Relaxed crystal structures

CaTiO3 (Pm-3m), relaxed in r2SCANh:
{"group": "Pm-3m", "cell": {"a": 3.842}, "sites": [["Ca", "1a", 0, 0, 0], ["Ti", "1b", 0.5, 0.5, 0.5], ["O", "3c", 0, 0.5, 0.5]]}

TiTaN3 (Ibca), relaxed in r2SCANh:
{"group": "Ibca", "cell": {"a": 9.588, "b": 9.584, "c": 9.577}, "sites": [["Ti", "8b", 0.25, 0.25, 0.25], ["Ti", "8c", 0.9586, 0, 0.25], ["Ta", "8d", 0.25, 0.9598, 0], ["Ta", "8e", 0, 0.25, 0.9584], ["N", "16f", 0.3923, 0.1572, 0.3807], ["N", "16f", 0.3813, 0.3933, 0.1567], ["N", "16f", 0.1562, 0.3812, 0.3915]]}

LaTiO2N (Pna21), relaxed in r2SCANh:
{"group": "Pna2_1", "cell": {"a": 5.46, "b": 5.464, "c": 8.262}, "sites": [["La", "4a", 0.0148, 0.9989, 0.25], ["Ti", "4a", 0.0042, 0.4971, 0.0108], ["N", "4a", 0.4958, 0.0379, 0.2305], ["O", "4a", 0.3051, 0.698, 0.0047], ["O", "4a", 0.295, 0.7027, 0.4675]]}

TiTaN3 (R3c), relaxed in r2SCANh:
{"group": "R3c", "cell": {"a": 5.177, "c": 14.131}, "sites": [["Ti", "6a", 0, 0, 0.355], ["Ta", "6a", 0, 0, 0.1406], ["N", "18b", 0.3095, 0.0017, 0.2464]]}

HfTiON2 (Ibca), relaxed in r2SCANh:
{"group": "Ibca", "cell": {"a": 9.725, "b": 9.713, "c": 9.742}, "sites": [["Ti", "8b", 0.25, 0.25, 0.25], ["Ti", "8c", 0.9626, 0, 0.25], ["Hf", "8d", 0.25, 0.9668, 0], ["Hf", "8e", 0, 0.25, 0.9521], ["O", "16f", 0.3941, 0.1587, 0.3783], ["N", "16f", 0.3804, 0.3912, 0.1627], ["N", "16f", 0.1568, 0.3842, 0.3804]]}

La5CuTi2O7S5 (Pmm2), relaxed in r2SCAN:
{"group": "Pmm2", "cell": {"a": 3.966, "b": 4.017, "c": 22.605}, "sites": [["La", "1d", 0.5, 0.5, 0], ["O", "1a", 0, 0, 0.0189], ["Ti", "1a", 0, 0, 0.0985], ["O", "1b", 0, 0.5, 0.1072], ["O", "1c", 0.5, 0, 0.1083], ["La", "1d", 0.5, 0.5, 0.1838], ["S", "1a", 0, 0, 0.2165], ["S", "1d", 0.5, 0.5, 0.3201], ["La", "1a", 0, 0, 0.3535], ["S", "1a", 0, 0, 0.4688], ["Cu", "1b", 0, 0.5, 0.5129], ["S", "1d", 0.5, 0.5, 0.5687], ["La", "1a", 0, 0, 0.6329], ["O", "1b", 0, 0.5, 0.6919], ["O", "1c", 0.5, 0, 0.6936], ["La", "1d", 0.5, 0.5, 0.7449], ["S", "1a", 0, 0, 0.8205], ["Ti", "1a", 0, 0, 0.9181], ["O", "1b", 0, 0.5, 0.938], ["O", "1c", 0.5, 0, 0.9381]]}

Ti2ON2 (P1), relaxed in r2SCANh:
{"group": "P1", "cell": {"a": 8.138, "b": 8.142, "c": 8.15, "alpha": 109.61, "beta": 109.4, "gamma": 109.35}, "sites": [["Ti", "1a", 0, 0, 0], ["Ti", "1a", 0.0053, 0.4936, 0.4899], ["Ti", "1a", 0.0536, 0.2991, 0.7446], ["Ti", "1a", 0.2246, 0.7615, 0.9649], ["Ti", "1a", 0.2649, 0.4604, 0.2163], ["Ti", "1a", 0.2716, 0.981, 0.7068], ["Ti", "1a", 0.2978, 0.2551, 0.5432], ["Ti", "1a", 0.4685, 0.2128, 0.2525], ["Ti", "1a", 0.504, 0.9976, 0.5013], ["Ti", "1a", 0.5302, 0.5134, 0.0132], ["Ti", "1a", 0.5577, 0.8031, 0.7513], ["Ti", "1a", 0.7119, 0.745, 0.4534], ["Ti", "1a", 0.7584, 0.0465, 0.2859], ["Ti", "1a", 0.7801, 0.5565, 0.7968], ["Ti", "1a", 0.8047, 0.2652, 0.0505], ["Ti", "1a", 0.9714, 0.7153, 0.247], ["O", "1a", 0.0082, 0.2342, 0.9504], ["O", "1a", 0.25, 0.0148, 0.9615], ["O", "1a", 0.2846, 0.5548, 0.0055], ["O", "1a", 0.29, 0.7373, 0.7409], ["O", "1a", 0.5017, 0.5485, 0.764], ["O", "1a", 0.5612, 0.285, 0.54], ["O", "1a", 0.7914, 0.0556, 0.5558], ["O", "1a", 0.9795, 0.747, 0.5137], ["N", "1a", 0.0273, 0.7867, 0.0519], ["N", "1a", 0.0541, 0.2747, 0.493], ["N", "1a", 0.0621, 0.5153, 0.2758], ["N", "1a", 0.2416, 0.246, 0.275], ["N", "1a", 0.2423, 0.9716, 0.4532], ["N", "1a", 0.2776, 0.2331, 0.7759], ["N", "1a", 0.4669, 0.7353, 0.4602], ["N", "1a", 0.4739, 0.9588, 0.2252], ["N", "1a", 0.5249, 0.4686, 0.2348], ["N", "1a", 0.5512, 0.0556, 0.7737], ["N", "1a", 0.7383, 0.4602, 0.9892], ["N", "1a", 0.7396, 0.2874, 0.2692], ["N", "1a", 0.7487, 0.7824, 0.2304], ["N", "1a", 0.7801, 0.0002, 0.041], ["N", "1a", 0.7895, 0.7744, 0.7269], ["N", "1a", 0.966, 0.4986, 0.7287]]}

La2TiNbO3N3 (R3), relaxed in r2SCANh:
{"group": "R3", "cell": {"a": 5.657, "c": 13.849}, "sites": [["La", "3a", 0, 0, 0.25], ["La", "3a", 0, 0, 0.7457], ["Ti", "3a", 0, 0, 0.9845], ["Nb", "3a", 0, 0, 0.5027], ["N", "9b", 0.4453, 0.0049, 0.2383], ["O", "9b", 0.5676, 0.0027, 0.735]]}

Ti2ON2 (C2/m), relaxed in r2SCANh:
{"group": "C2/m", "cell": {"a": 9.621, "b": 3.992, "c": 6.15, "beta": 113.64}, "sites": [["Ti", "4i", 0.0192, 0, 0.7766], ["Ti", "4i", 0.6702, 0, 0.5936], ["O", "4i", 0.8577, 0, 0.8897], ["N", "4i", 0.5227, 0, 0.7293], ["N", "4i", 0.1598, 0, 0.5622]]}

Ti2ON2 (Iba2), relaxed in r2SCANh:
{"group": "Iba2", "cell": {"a": 9.398, "b": 9.401, "c": 9.405}, "sites": [["Ti", "8c", 0.248, 0.0109, 0.25], ["Ti", "8c", 0.9561, 0.7505, 0.2489], ["Ti", "8c", 0.2487, 0.714, 0.0097], ["Ti", "4a", 0, 0, 0.9649], ["Ti", "4b", 0, 0.5, 0.0493], ["O", "8c", 0.3923, 0.9093, 0.3892], ["O", "8c", 0.6206, 0.3568, 0.8502], ["N", "8c", 0.6079, 0.592, 0.6224], ["N", "8c", 0.3814, 0.1439, 0.1625], ["N", "8c", 0.1538, 0.133, 0.3956], ["N", "8c", 0.844, 0.3673, 0.6153]]}
